Relaxed surfaces of Ge (P6122)

Miller indices refer to the conventional cell with roughly a = 5.6 Å, c = 5.3 Å. A slab's termination, or an adsorbate's site, needn't be the most stable one. Unless it was free, the lattice is the bulk crystal's, which may come from another functional.

A (10-11) slab (Ge24), relaxed in r2SCAN+rVV10:
24
Lattice="5.6505 0 0 2.8252 7.2078 0 0 0 26.2229" pbc="T T F"
Ge 3.681 2.849 6.909
Ge 7.502 6.203 7.377
Ge 3.037 0.646 7.611
Ge 0.773 0.351 8.345
Ge 1.963 3.984 8.301
Ge 5.576 2.644 8.485
Ge 2.851 4.371 10.564
Ge 3.676 6.679 10.651
Ge 4.809 2.946 10.8
Ge 4.798 0.76 11.866
Ge 6.523 4.254 11.978
Ge 5.661 6.548 12.075
Ge 5.661 1.054 14.148
Ge 6.523 3.349 14.245
Ge 4.798 6.843 14.357
Ge 4.809 4.657 15.423
Ge 3.676 0.923 15.572
Ge 2.851 3.232 15.659
Ge 5.576 4.959 17.738
Ge 3.598 0.044 17.878
Ge 1.963 3.619 17.922
Ge 3.037 6.957 18.612
Ge 1.851 1.4 18.846
Ge 3.681 4.753 19.314

A (10-11) slab (Ge24), relaxed in r2SCAN+rVV10:
24
Lattice="5.6505 0 0 2.8252 7.2078 0 0 0 26.2229" pbc="T T F"
Ge 3.727 2.954 6.737
Ge 3.065 0.737 7.504
Ge 7.495 6.229 7.456
Ge 1.992 3.951 8.255
Ge 0.81 0.379 8.376
Ge 5.537 2.666 8.454
Ge 2.827 4.366 10.547
Ge 3.669 6.677 10.654
Ge 4.794 2.951 10.781
Ge 4.786 0.76 11.854
Ge 6.503 4.252 11.975
Ge 5.644 6.547 12.084
Ge 5.644 1.056 14.139
Ge 6.503 3.351 14.248
Ge 4.786 6.843 14.369
Ge 4.794 4.652 15.442
Ge 3.669 0.926 15.568
Ge 2.827 3.237 15.676
Ge 3.635 0.016 17.847
Ge 5.537 4.937 17.769
Ge 1.992 3.652 17.968
Ge 3.065 6.866 18.719
Ge 1.844 1.374 18.767
Ge 3.727 4.649 19.486

A (10-10) slab (Ge18), relaxed in r2SCAN+rVV10:
18
Lattice="5.2921 0 0 0 5.6505 0 0 0 26.3054" pbc="T T F"
Ge 4.69 1.839 6.54
Ge 1.014 3.482 7.414
Ge 0.446 0.112 8.078
Ge 3.185 2.791 8.378
Ge 2.268 0.855 9.566
Ge 4.026 4.782 9.567
Ge 1.378 0.851 11.845
Ge 4.903 4.789 11.847
Ge 0.492 2.818 12.987
Ge 3.138 5.646 13.328
Ge 4.024 1.962 14.47
Ge 2.257 3.675 14.468
Ge 4.914 1.958 16.749
Ge 1.38 3.681 16.747
Ge 0.539 0.022 17.937
Ge 3.092 2.702 18.237
Ge 3.66 4.982 18.901
Ge 2.044 0.974 19.775

A (20-23) slab (Ge48), relaxed in r2SCAN+rVV10 with the first 18 atoms held:
48
Lattice="5.6505 0 0 2.8252 18.0981 0 0 0 25.3474" pbc="T T F"
Ge 4.795 1.338 11.243
Ge 6.506 13.403 11.243
Ge 2.825 2.776 11.293
Ge 5.65 15.636 11.808
Ge 3.68 5.009 11.858
Ge 7.621 17.075 11.858
Ge 0.855 2.37 12.674
Ge 1.97 8.402 12.674
Ge 5.65 9.841 12.724
Ge 5.65 4.603 13.238
Ge 1.97 6.041 13.289
Ge 6.506 12.074 13.289
Ge 3.68 9.434 14.105
Ge 4.795 15.467 14.105
Ge 2.825 16.905 14.155
Ge 0.855 1.04 14.72
Ge 2.825 11.667 14.669
Ge 4.795 13.105 14.72
Ge 7.417 15.827 6.966
Ge 5.794 11.473 7.438
Ge 5.767 17.394 7.683
Ge 3.51 1.614 7.777
Ge 7.074 13.554 8.008
Ge 2.055 5.342 8.114
Ge 3.466 17.188 8.314
Ge 5.631 1.412 8.917
Ge 5.978 6.819 8.918
Ge 6.561 9.247 8.868
Ge 1.86 3.009 8.998
Ge 3.673 6.376 9.741
Ge 4.888 12.324 9.713
Ge 2.908 13.718 9.944
Ge 2.791 8.618 10.354
Ge 4.82 9.974 10.45
Ge 3.647 15.999 10.438
Ge 4.751 4.471 15.533
Ge 4.443 2.064 15.56
Ge 2.759 5.894 15.61
Ge 6.502 16.55 15.554
Ge 3.609 8.135 16.217
Ge 2.711 0.645 16.393
Ge 5.904 7.716 16.869
Ge 7.373 11.553 16.929
Ge 7.212 14.669 17.008
Ge 0.847 5.376 17.098
Ge 5.371 13.066 17.103
Ge 1.948 9.214 17.675
Ge 3.106 13.214 18.235

A (20-23) slab (Ge48), relaxed in r2SCAN+rVV10 with the first 18 atoms held:
48
Lattice="5.6505 0 0 2.8252 18.0981 0 0 0 25.3474" pbc="T T F"
Ge 4.795 1.338 11.243
Ge 6.506 13.403 11.243
Ge 2.825 2.776 11.293
Ge 5.65 15.636 11.808
Ge 3.68 5.009 11.858
Ge 7.621 17.075 11.858
Ge 0.855 2.37 12.674
Ge 1.97 8.402 12.674
Ge 5.65 9.841 12.724
Ge 5.65 4.603 13.238
Ge 1.97 6.041 13.289
Ge 6.506 12.074 13.289
Ge 3.68 9.434 14.105
Ge 4.795 15.467 14.105
Ge 2.825 16.905 14.155
Ge 0.855 1.04 14.72
Ge 2.825 11.667 14.669
Ge 4.795 13.105 14.72
Ge 7.416 15.828 6.878
Ge 5.773 11.527 7.422
Ge 3.519 1.638 7.628
Ge 5.774 17.409 7.648
Ge 7.061 13.594 7.991
Ge 1.964 5.29 8.281
Ge 3.449 17.174 8.283
Ge 6.56 9.287 8.849
Ge 5.574 1.388 8.898
Ge 5.937 6.866 8.915
Ge 1.88 2.903 8.985
Ge 4.883 12.331 9.714
Ge 3.641 6.382 9.76
Ge 2.899 13.723 9.929
Ge 2.782 8.64 10.348
Ge 3.648 15.999 10.423
Ge 4.821 9.986 10.45
Ge 4.441 2.086 15.547
Ge 4.755 4.489 15.542
Ge 2.73 5.888 15.622
Ge 6.502 16.544 15.555
Ge 3.607 8.131 16.202
Ge 2.725 0.652 16.359
Ge 5.928 7.679 16.889
Ge 7.393 11.529 16.941
Ge 7.217 14.661 17.012
Ge 0.846 5.322 17.149
Ge 5.395 13.044 17.098
Ge 1.957 9.193 17.708
Ge 3.129 13.202 18.219

A (11-21) slab (Ge30), relaxed in r2SCAN+rVV10 with the first 11 atoms held:
30
Lattice="7.7418 0 0 1.5556 7.5839 0 0 0 25.4543" pbc="T T F"
Ge 2.439 6.836 10.612
Ge 4.893 6.927 10.688
Ge 3.919 1.729 10.765
Ge 7.79 1.507 11.027
Ge 1.836 4.877 11.935
Ge 5.496 5.951 12.842
Ge 4.501 2.203 13.104
Ge 6.955 2.294 13.181
Ge 7.537 4.68 13.257
Ge 3.666 4.458 13.52
Ge 3.898 0.244 14.427
Ge 3.26 5.528 6.867
Ge 5.691 0.006 7.785
Ge 1.513 3.801 8.014
Ge 5.356 5.973 8.397
Ge 1.552 6.392 8.394
Ge 6.893 4.061 8.548
Ge 5.959 1.909 9.41
Ge 1.867 3.006 10.338
Ge 7.543 1.294 15.327
Ge 8.105 5.196 15.587
Ge 1.863 0.07 15.74
Ge 2.823 5.244 15.709
Ge 7.241 7.438 16.097
Ge 7.541 3.196 16.887
Ge 3.272 3.837 17.659
Ge 2.771 1.052 17.805
Ge 5.334 2.652 17.806
Ge 5.044 0.306 18.519
Ge 1.372 2.804 18.835

A (21-32) slab (Ge42), relaxed in r2SCAN+rVV10 with the first 15 atoms held:
42
Lattice="7.7418 0 0 0.5065 12.4684 0 0 0 24.4651" pbc="T T F"
Ge 4.7 6.241 10.348
Ge 6.159 9.892 10.747
Ge 3.705 9.965 10.84
Ge 0.808 2.801 11.498
Ge 1.04 7.112 11.451
Ge 4.679 2.532 11.711
Ge 2.638 1.203 11.864
Ge 4.097 4.854 12.262
Ge 1.643 4.927 12.356
Ge 6.72 2.074 12.967
Ge 6.994 10.232 13.014
Ge 3.123 9.962 13.227
Ge 1.082 8.634 13.379
Ge 2.541 12.285 13.778
Ge 7.829 12.358 13.871
Ge 6.384 5.178 6.642
Ge 2.809 4.931 6.983
Ge 0.638 4.375 7.852
Ge 2.014 7.027 7.872
Ge 7.354 6.994 7.914
Ge 4.416 0.332 8.34
Ge 0.689 0.072 8.426
Ge 4.749 4.657 8.438
Ge 7.738 2.349 9.225
Ge 5.26 2.428 9.321
Ge 6.849 11.821 9.389
Ge 3.122 12.166 9.916
Ge 2.89 7.82 10.006
Ge 6.728 7.562 10.213
Ge 5.133 9.525 14.492
Ge 4.92 5.183 14.584
Ge 1.14 4.944 14.751
Ge 6.82 3.629 14.894
Ge 6.069 7.298 14.862
Ge 0.637 7.306 15.424
Ge 3.137 4.49 16.138
Ge 6.987 12.35 16.132
Ge 2.448 0.398 16.231
Ge 4.055 2.255 16.278
Ge 4.852 11.234 16.269
Ge 6.408 2.366 16.972
Ge 0.356 0.507 17.844

A (30-32) slab (Ge48), relaxed in r2SCAN+rVV10:
48
Lattice="5.6505 0 0 0 18.6506 0 0 0 25.3858" pbc="T T F"
Ge 3.747 3.534 6.686
Ge 4.878 18.454 7.393
Ge 3.126 1.453 7.833
Ge 2.176 4.593 8.189
Ge 5.589 3.668 8.354
Ge 0.788 1.345 8.621
Ge 5.582 12.668 8.58
Ge 0.65 14.937 8.917
Ge 4.717 16.774 9.225
Ge 3.794 8.195 9.303
Ge 1.687 11.573 9.787
Ge 2.876 15.256 9.801
Ge 2.888 5.944 10.089
Ge 3.675 12.959 10.109
Ge 4.816 4.463 10.551
Ge 1.988 9.356 10.704
Ge 0.837 0.99 11.062
Ge 5.523 8.169 11.134
Ge 5.648 17.374 11.443
Ge 0.867 5.952 11.498
Ge 4.796 2.503 12.007
Ge 1.964 15.999 11.971
Ge 2.811 1.167 12.503
Ge 3.679 12.497 12.52
Ge 2.811 10.216 12.883
Ge 3.679 17.536 12.866
Ge 4.796 8.879 13.378
Ge 1.964 14.034 13.415
Ge 0.867 5.43 13.888
Ge 5.648 12.659 13.943
Ge 5.523 3.213 14.252
Ge 0.837 10.393 14.323
Ge 1.988 2.026 14.682
Ge 4.816 6.919 14.835
Ge 2.888 5.438 15.297
Ge 3.675 17.075 15.277
Ge 2.876 14.777 15.584
Ge 1.687 18.461 15.599
Ge 3.794 3.188 16.083
Ge 4.717 13.259 16.161
Ge 0.65 15.096 16.468
Ge 0.788 10.038 16.765
Ge 5.582 17.365 16.806
Ge 5.589 7.715 17.032
Ge 2.176 6.789 17.197
Ge 3.126 9.929 17.553
Ge 4.878 11.579 17.993
Ge 3.747 7.848 18.7

A (11-22) slab (Ge36), relaxed in r2SCAN+rVV10:
36
Lattice="7.7418 0 0 0 9.7869 0 0 0 24.9625" pbc="T T F"
Ge 6.349 8.706 6.719
Ge 1.852 1.181 7.592
Ge 0.381 7.516 7.933
Ge 7.31 0.676 8.142
Ge 4.669 7.706 8.159
Ge 4.446 3.748 8.316
Ge 2.476 8.718 8.371
Ge 6.203 2.388 9.525
Ge 2.527 2.639 9.478
Ge 5.033 5.794 9.664
Ge 7.48 6 9.737
Ge 0.445 3.711 10.231
Ge 2.449 8.633 10.85
Ge 3.038 1.148 11.378
Ge 5.477 1.138 11.532
Ge 4.266 7.148 11.576
Ge 0.384 7.52 11.565
Ge 6.083 8.66 12.256
Ge 0.392 3.767 12.706
Ge 2.209 2.254 13.386
Ge 6.091 2.626 13.397
Ge 0.998 6.032 13.431
Ge 3.438 6.041 13.584
Ge 4.027 3.739 14.113
Ge 6.03 8.604 14.731
Ge 6.738 1.106 15.225
Ge 1.442 0.9 15.299
Ge 0.273 7.282 15.437
Ge 3.949 7.532 15.484
Ge 3.999 3.825 16.592
Ge 2.029 8.641 16.646
Ge 1.807 2.813 16.803
Ge 6.907 5.57 16.821
Ge 6.095 2.623 17.029
Ge 4.623 6.075 17.37
Ge 0.127 3.813 18.244

A (10-12) slab (Ge30), relaxed in r2SCAN+rVV10 with the first 12 atoms held:
30
Lattice="5.6505 0 0 0 11.1261 0 0 0 24.762" pbc="T T F"
Ge 0.855 8.129 10.36
Ge 3.68 5.406 10.829
Ge 4.795 0.262 11.605
Ge 2.825 7.547 11.677
Ge 2.825 1.682 11.84
Ge 4.795 8.968 11.911
Ge 3.68 3.824 12.687
Ge 0.855 1.101 13.157
Ge 1.97 7.084 13.933
Ge 0 3.243 14.004
Ge 1.97 4.663 14.239
Ge 0 8.504 14.168
Ge 2.934 4.2 6.847
Ge 4.619 8.603 6.914
Ge 4.21 6.225 7.641
Ge 3.005 10.263 7.62
Ge 3.665 1.547 7.906
Ge 0.723 9.686 8.431
Ge 2.026 4.522 9.207
Ge 5.555 0.733 9.308
Ge 0.07 5.95 9.543
Ge 1.937 2.086 9.6
Ge 0.836 10.655 15.078
Ge 3.716 7.88 15.512
Ge 3.168 10.282 15.83
Ge 4.647 2.807 16.243
Ge 2.607 4.252 16.578
Ge 4.446 5.847 16.791
Ge 4.939 0.394 16.862
Ge 0.387 4.255 17.79

A (20-23) slab (Ge48), relaxed in r2SCAN+rVV10 with the first 18 atoms held:
48
Lattice="5.6505 0 0 2.8252 18.0981 0 0 0 25.9122" pbc="T T F"
Ge 4.795 1.338 11.243
Ge 6.506 13.403 11.243
Ge 2.825 2.776 11.293
Ge 5.65 15.636 11.808
Ge 3.68 5.009 11.858
Ge 7.621 17.075 11.858
Ge 0.855 2.37 12.674
Ge 1.97 8.402 12.674
Ge 5.65 9.841 12.724
Ge 5.65 4.603 13.238
Ge 1.97 6.041 13.289
Ge 6.506 12.074 13.289
Ge 3.68 9.434 14.105
Ge 4.795 15.467 14.105
Ge 2.825 16.905 14.155
Ge 0.855 1.04 14.72
Ge 2.825 11.667 14.669
Ge 4.795 13.105 14.72
Ge 3.577 1.786 7.375
Ge 5.671 17.616 7.61
Ge 7.139 15.749 7.706
Ge 6.949 13.334 7.957
Ge 3.431 17.186 8.3
Ge 1.901 5.097 8.545
Ge 5.473 1.355 8.885
Ge 1.904 2.693 8.963
Ge 5.864 6.579 9.117
Ge 6.517 8.836 9.225
Ge 4.953 12.521 9.592
Ge 3.607 6.316 9.768
Ge 2.868 13.769 9.893
Ge 2.947 8.601 10.387
Ge 4.838 10.156 10.379
Ge 3.675 16.034 10.441
Ge 4.445 2.111 15.502
Ge 4.765 4.516 15.541
Ge 6.472 16.539 15.543
Ge 2.743 5.922 15.617
Ge 3.694 8.136 16.213
Ge 2.744 0.651 16.291
Ge 6.042 7.73 16.896
Ge 1.894 11.404 16.957
Ge 5.61 12.916 17.014
Ge 0.862 5.348 17.156
Ge 6.953 14.954 17.383
Ge 2.126 9.123 17.905
Ge 3.388 13.051 18.096
Ge 3.268 15.37 18.671

A (10-13) slab (Ge84), relaxed in r2SCAN+rVV10 with the first 34 atoms held:
84
Lattice="11.301 0 0 2.8252 15.6051 0 0 0 25.5166" pbc="T T F"
Ge 3.68 0.575 10.713
Ge 9.331 0.575 10.713
Ge 4.795 5.777 10.713
Ge 10.446 5.777 10.713
Ge 4.795 8.216 10.771
Ge 10.446 8.216 10.771
Ge 3.68 13.418 10.771
Ge 9.331 13.418 10.771
Ge 2.825 9.585 11.215
Ge 8.476 9.585 11.215
Ge 2.825 15.409 11.929
Ge 8.476 15.409 11.929
Ge 1.97 1.173 12.373
Ge 7.621 1.173 12.373
Ge 1.97 3.613 12.431
Ge 7.621 3.613 12.431
Ge 6.506 8.814 12.431
Ge 12.156 8.814 12.431
Ge 3.68 11.577 12.373
Ge 9.331 11.577 12.373
Ge 5.65 4.982 12.875
Ge 11.301 4.982 12.875
Ge 5.65 10.806 13.588
Ge 11.301 10.806 13.588
Ge 6.506 6.973 14.032
Ge 12.156 6.973 14.032
Ge 7.621 12.175 14.032
Ge 13.271 12.175 14.032
Ge 3.68 4.211 14.09
Ge 9.331 4.211 14.09
Ge 7.621 14.614 14.09
Ge 13.271 14.614 14.09
Ge 2.825 0.378 14.534
Ge 8.476 0.378 14.534
Ge 10.599 14.654 7.157
Ge 2.092 1.83 7.322
Ge 3.259 9.198 7.258
Ge 8.801 9.143 7.369
Ge 13.2 14.358 7.399
Ge 5.837 3.109 7.842
Ge 7.505 1.388 7.982
Ge 1.649 7.459 8.032
Ge 7.249 7.408 8.143
Ge 4.094 15.341 8.077
Ge 11.616 3.069 8.272
Ge 11.065 8.941 8.517
Ge 5.455 9.013 8.538
Ge 7.847 12.956 8.753
Ge 13.115 10.256 9.049
Ge 3.789 2.444 9.052
Ge 9.407 2.448 9.103
Ge 6.556 5.183 9.059
Ge 12.244 5.302 9.083
Ge 7.467 10.472 9.085
Ge 13.289 12.687 9.169
Ge 5.714 14.121 9.523
Ge 11.346 14.187 9.556
Ge 2.865 4.378 10.283
Ge 8.501 4.383 10.282
Ge 2.866 6.265 15.13
Ge 8.425 6.147 15.353
Ge 3.658 2.375 15.733
Ge 4.821 7.58 15.691
Ge 4.748 10.002 15.71
Ge 10.408 9.981 15.744
Ge 3.636 15.335 15.747
Ge 9.319 2.364 15.773
Ge 10.512 7.515 15.795
Ge 9.293 15.155 15.774
Ge 2.818 11.374 16.247
Ge 8.633 11.602 16.212
Ge 5.908 1.821 16.462
Ge 1.728 3.431 16.833
Ge 6.765 5.057 16.912
Ge 12.465 9.664 17.022
Ge 4.283 13.313 17.005
Ge 11.334 1.72 17.099
Ge 6.442 11.077 17.135
Ge 2.487 5.713 17.498
Ge 7.666 2.934 17.59
Ge 8.993 13.562 17.753
Ge 4.997 6.423 17.893
Ge 11.936 7.46 17.936
Ge 6.321 13.189 18.246

A (20-21) slab (Ge30), relaxed in r2SCAN+rVV10:
30
Lattice="5.6505 0 0 2.8252 11.6608 0 0 0 24.79" pbc="T T F"
Ge 3.747 3.835 6.68
Ge 4.756 0.248 7.993
Ge 2.149 5.056 8.01
Ge 3.065 1.949 8.144
Ge 5.557 4.198 8.347
Ge 0.729 1.918 8.875
Ge 3.645 8.769 9.153
Ge 2.852 6.533 9.818
Ge 7.559 10.364 9.927
Ge 4.814 5.23 10.453
Ge 5.607 9.047 10.589
Ge 6.506 6.845 11.18
Ge 0.812 1.829 11.341
Ge 2.773 11.306 12.035
Ge 4.772 3.445 12.108
Ge 4.772 10.061 12.682
Ge 2.773 2.201 12.755
Ge 3.637 0.017 13.449
Ge 6.506 6.662 13.61
Ge 5.607 4.459 14.201
Ge 4.814 8.276 14.337
Ge 1.908 3.142 14.863
Ge 2.852 6.973 14.972
Ge 3.645 4.737 15.637
Ge 6.38 11.588 15.915
Ge 5.557 9.308 16.443
Ge 3.065 11.558 16.646
Ge 1.931 1.597 16.797
Ge 2.149 8.45 16.78
Ge 3.747 9.671 18.11

A (30-31) slab (Ge42), relaxed in r2SCAN+rVV10:
42
Lattice="5.6505 0 0 2.8252 16.6135 0 0 0 25.4952" pbc="T T F"
Ge 3.747 4.221 6.694
Ge 2.153 5.6 7.853
Ge 3.813 9.303 8.028
Ge 4.783 0.813 8.34
Ge 3.053 2.514 8.344
Ge 5.565 4.801 8.298
Ge 0.717 2.596 9.119
Ge 2.117 10.543 9.298
Ge 2.863 7.372 9.387
Ge 5.499 9.824 9.83
Ge 4.789 6.102 10.236
Ge 3.504 14.454 10.356
Ge 7.465 16.242 10.525
Ge 6.518 7.776 10.786
Ge 2.806 12.207 11.001
Ge 5.621 14.919 11.454
Ge 0.792 2.848 11.573
Ge 4.803 11.079 11.817
Ge 4.759 4.553 12.128
Ge 6.486 12.789 12.322
Ge 5.57 0.76 12.534
Ge 2.755 3.412 12.921
Ge 6.511 7.901 13.223
Ge 4.736 16.2 13.376
Ge 4.804 9.575 13.74
Ge 3.605 1.314 13.89
Ge 5.516 5.827 14.111
Ge 2.858 8.341 14.57
Ge 6.511 12.939 14.748
Ge 1.966 4.76 14.826
Ge 4.791 14.622 15.242
Ge 5.54 10.874 15.695
Ge 3.726 6.301 15.803
Ge 2.182 10.13 16.11
Ge 2.877 13.356 16.083
Ge 3.53 1.49 16.353
Ge 1.812 3.19 16.727
Ge 5.872 1.489 16.993
Ge 5.587 15.906 17.189
Ge 3.803 11.417 17.445
Ge 7.846 15.135 17.616
Ge 3.783 16.525 18.817

A (10-13) slab (Ge42), relaxed in r2SCAN+rVV10:
42
Lattice="5.6505 0 0 2.8252 15.6051 0 0 0 24.8033" pbc="T T F"
Ge 7.982 14.09 6.811
Ge 3.202 9.208 7.207
Ge 2.054 1.697 7.405
Ge 4.328 14.977 7.788
Ge 1.603 7.5 8.036
Ge 6.011 3.056 8.341
Ge 5.341 8.949 8.551
Ge 7.783 12.815 8.914
Ge 7.411 10.314 8.973
Ge 3.75 2.433 9.055
Ge 1.027 5.304 9.121
Ge 5.784 14.095 9.593
Ge 2.952 4.383 10.323
Ge 3.78 0.558 10.657
Ge 3.731 13.351 10.741
Ge 4.891 5.781 10.765
Ge 4.658 8.208 10.806
Ge 2.647 9.581 11.175
Ge 2.929 15.389 11.875
Ge 2.074 1.172 12.322
Ge 6.362 8.867 12.449
Ge 3.537 11.524 12.354
Ge 2.074 3.614 12.482
Ge 5.754 5.003 12.929
Ge 5.472 10.81 13.629
Ge 7.483 12.183 13.997
Ge 7.716 14.61 14.039
Ge 3.78 4.228 14.146
Ge 6.556 7.04 14.062
Ge 2.952 0.403 14.48
Ge 2.959 6.296 15.211
Ge 3.75 2.352 15.748
Ge 3.852 15.087 15.682
Ge 4.586 10.078 15.83
Ge 4.958 7.576 15.889
Ge 2.516 11.442 16.253
Ge 0.361 1.73 16.463
Ge 4.428 12.891 16.768
Ge 1.503 5.414 17.015
Ge 2.054 3.089 17.398
Ge 6.027 11.183 17.596
Ge 5.157 6.301 17.992

A (10-13) slab (Ge42), relaxed in r2SCAN+rVV10:
42
Lattice="5.6505 0 0 2.8252 15.6051 0 0 0 24.8033" pbc="T T F"
Ge 8.06 13.996 6.746
Ge 3.19 9.224 7.207
Ge 2.06 1.713 7.371
Ge 4.319 14.999 7.789
Ge 1.592 7.506 8.029
Ge 6.017 3.055 8.344
Ge 5.335 8.962 8.549
Ge 7.773 12.829 8.913
Ge 3.743 2.435 9.049
Ge 7.404 10.331 8.978
Ge 1.031 5.309 9.121
Ge 5.766 14.103 9.588
Ge 2.951 4.385 10.325
Ge 3.778 0.559 10.653
Ge 3.728 13.348 10.743
Ge 4.893 5.779 10.763
Ge 4.656 8.207 10.801
Ge 2.646 9.582 11.172
Ge 2.928 15.386 11.872
Ge 2.073 1.172 12.321
Ge 6.359 8.865 12.446
Ge 3.534 11.526 12.358
Ge 2.073 3.614 12.483
Ge 5.754 5.005 12.931
Ge 5.471 10.809 13.631
Ge 7.481 12.184 14.002
Ge 7.718 14.612 14.04
Ge 6.553 7.043 14.06
Ge 3.778 4.227 14.15
Ge 2.951 0.401 14.479
Ge 2.94 6.288 15.216
Ge 3.856 15.082 15.682
Ge 3.743 2.351 15.754
Ge 4.578 10.06 15.825
Ge 4.948 7.562 15.89
Ge 2.51 11.429 16.254
Ge 0.367 1.731 16.46
Ge 4.418 12.885 16.775
Ge 1.494 5.392 17.015
Ge 2.06 3.073 17.432
Ge 6.015 11.168 17.596
Ge 5.234 6.395 18.058

A (11-23) slab (Ge42), relaxed in r2SCAN+rVV10 with the first 16 atoms held:
42
Lattice="9.7869 0 0 4.8935 9.9922 0 0 0 24.2167" pbc="T T F"
Ge 12.405 7.301 10.238
Ge 8.649 8.494 10.533
Ge 6.031 3.245 10.691
Ge 7.168 1.107 10.986
Ge 10.924 8.961 11.281
Ge 3.756 3.713 11.439
Ge 7.512 4.905 11.734
Ge 3.756 6.097 12.03
Ge 1.137 0.849 12.187
Ge 7.168 8.703 12.482
Ge 6.031 6.565 12.778
Ge 8.649 1.316 12.935
Ge 2.618 2.509 13.231
Ge 8.649 3.701 13.526
Ge 10.924 8.445 13.683
Ge 12.062 6.306 13.979
Ge 3.593 3.592 7.215
Ge 6.863 1.775 7.386
Ge 6.17 8.078 7.511
Ge 4.409 1.358 7.796
Ge 5.836 3.882 8.306
Ge 6.972 6.016 8.536
Ge 11.025 5.8 8.702
Ge 7.582 9.79 8.743
Ge 8.635 0.901 9.021
Ge 4.288 8.516 8.951
Ge 2.309 3.635 9.418
Ge 1.159 1.477 9.764
Ge 8.898 6.077 10.054
Ge 10.899 4.196 14.188
Ge 8.653 9.029 14.454
Ge 7.519 0.084 14.74
Ge 3.742 1.424 15.122
Ge 5.968 5.98 15.218
Ge 6.131 2.033 15.302
Ge 7.464 3.991 15.706
Ge 7.099 8.005 16.03
Ge 3.618 6.268 16.091
Ge 13.873 8.655 16.135
Ge 1.559 1.748 16.36
Ge 10.177 3.926 16.566
Ge 5.893 9.609 17.401

A (11-21) slab (Ge60), relaxed in r2SCAN+rVV10 with the first 24 atoms held:
60
Lattice="7.7418 0 0 -3.1111 15.1677 0 0 0 26.3616" pbc="T T F"
Ge 3.591 6.765 11.027
Ge 2.035 14.349 11.027
Ge 5.378 3.396 11.935
Ge 3.823 10.98 11.935
Ge 1.507 3.617 12.197
Ge -0.048 11.201 12.197
Ge 2.089 1.232 12.274
Ge 0.534 8.816 12.274
Ge 4.543 1.141 12.35
Ge 2.988 8.725 12.35
Ge 3.548 4.889 12.612
Ge 1.993 12.472 12.612
Ge -0.534 3.814 13.52
Ge -2.089 11.398 13.52
Ge 1.254 0.445 14.427
Ge -0.301 8.029 14.427
Ge 5.125 0.667 14.689
Ge 3.569 8.25 14.689
Ge -1.137 5.774 14.842
Ge 4.151 5.865 14.766
Ge -2.692 13.358 14.842
Ge 2.596 13.449 14.766
Ge 7.166 1.938 15.105
Ge 5.61 9.522 15.105
Ge -1.53 9.346 6.46
Ge 2.486 6.778 6.845
Ge 3.174 2.274 6.931
Ge 4.369 0.114 7.419
Ge 4.756 7.631 7.571
Ge 2.25 9.134 7.613
Ge 4.277 10.333 7.717
Ge 6.748 0.718 8.018
Ge 5.017 2.521 8.538
Ge 0 9.638 8.484
Ge 1.288 1.986 8.559
Ge 1.837 6.331 9.291
Ge 0.304 13.929 9.361
Ge 5.587 6.72 9.693
Ge 4.686 11.72 9.7
Ge 0.898 4.084 9.826
Ge 6.19 4.313 9.8
Ge -0.57 11.643 9.81
Ge 4.104 14.154 9.757
Ge -0.018 7.789 10.118
Ge 1.563 0.146 10.185
Ge 3.107 0.989 15.999
Ge 1.554 8.23 16.068
Ge 0.645 10.356 16.782
Ge 3.199 5.1 16.912
Ge 1.8 12.497 16.961
Ge -0.131 13.928 16.997
Ge -0.307 5.203 17.079
Ge -2.134 12.617 17.248
Ge 3.687 14.125 17.363
Ge -0.456 2.759 17.459
Ge -1.675 10.187 17.482
Ge 3.154 2.767 17.755
Ge 1.535 6.628 18.053
Ge 5.297 4.648 18.246
Ge 5.329 2.382 19.201

A (11-23) slab (Ge84), relaxed in r2SCAN+rVV10 with the first 32 atoms held:
84
Lattice="11.1261 0 0 2.5172 17.579 0 0 0 24.3742" pbc="T T F"
Ge 7.709 0.86 10.238
Ge 3.405 9.649 10.238
Ge 7.128 4.757 10.533
Ge 2.823 13.547 10.533
Ge 1.263 4.801 10.691
Ge 8.084 13.59 10.691
Ge 10.969 2.839 10.986
Ge 6.664 11.628 10.986
Ge 8.548 2.92 11.281
Ge 4.244 11.709 11.281
Ge 11.808 7.049 11.439
Ge 7.503 15.839 11.439
Ge 3.405 4.2 11.734
Ge 10.226 12.99 11.734
Ge 2.823 8.098 12.03
Ge 9.645 16.888 12.03
Ge 8.084 8.141 12.187
Ge 3.78 16.931 12.187
Ge 6.664 6.179 12.482
Ge 2.36 14.969 12.482
Ge 4.244 6.26 12.778
Ge 11.065 15.05 12.778
Ge 0.682 1.6 12.935
Ge 7.503 10.39 12.935
Ge 10.226 7.541 13.231
Ge 5.922 16.331 13.231
Ge 2.823 2.649 13.526
Ge 9.645 11.439 13.526
Ge 8.084 2.693 13.683
Ge 3.78 11.482 13.683
Ge 6.664 0.731 13.979
Ge 2.36 9.52 13.979
Ge 7.087 12.067 7.056
Ge 7.4 15.863 7.221
Ge 10.543 6.543 7.44
Ge 2.004 2.553 7.616
Ge 5.751 6.752 7.636
Ge 5.693 14.101 7.63
Ge 10.925 13.577 7.743
Ge 9.176 0.375 8.217
Ge 1.387 4.918 8.249
Ge 8.471 13.818 8.3
Ge 3.854 5.44 8.436
Ge 12.172 15.561 8.475
Ge 8.069 6.229 8.713
Ge 3.499 15.003 8.68
Ge 5.231 8.733 8.872
Ge 0.221 1.446 8.979
Ge 7.084 10.333 8.969
Ge 10.899 8.15 9.383
Ge 6.58 16.914 9.379
Ge 5.376 1.35 9.649
Ge 12.24 10.146 9.581
Ge 8.503 8.444 9.765
Ge 4.169 17.126 9.766
Ge 4.963 3.745 9.891
Ge 11.781 12.54 9.872
Ge 4.248 0.835 14.203
Ge 11.093 9.631 14.266
Ge 3.247 13.739 14.442
Ge 7.553 5.008 14.478
Ge 10.189 2.023 14.761
Ge 5.928 10.944 14.779
Ge 9.716 6.033 15.125
Ge 5.474 14.711 15.089
Ge 3.656 6.061 15.238
Ge 10.477 14.923 15.154
Ge 11.296 4.145 15.314
Ge 9.048 12.897 15.46
Ge 2.537 3.808 15.705
Ge 5.975 6.026 16.124
Ge 2.895 8.336 16.053
Ge 12.579 14.016 16.116
Ge 9.7 17.113 16.107
Ge 12.066 17.573 16.082
Ge 9.244 8.279 16.215
Ge 5.33 8.961 16.167
Ge 4.478 16.723 16.236
Ge 6.681 12.807 16.37
Ge 3.397 1.187 16.538
Ge 11.109 11.88 16.567
Ge 11.491 9.337 16.776
Ge 2.402 16.087 17.299
Ge 7.01 7.78 17.432
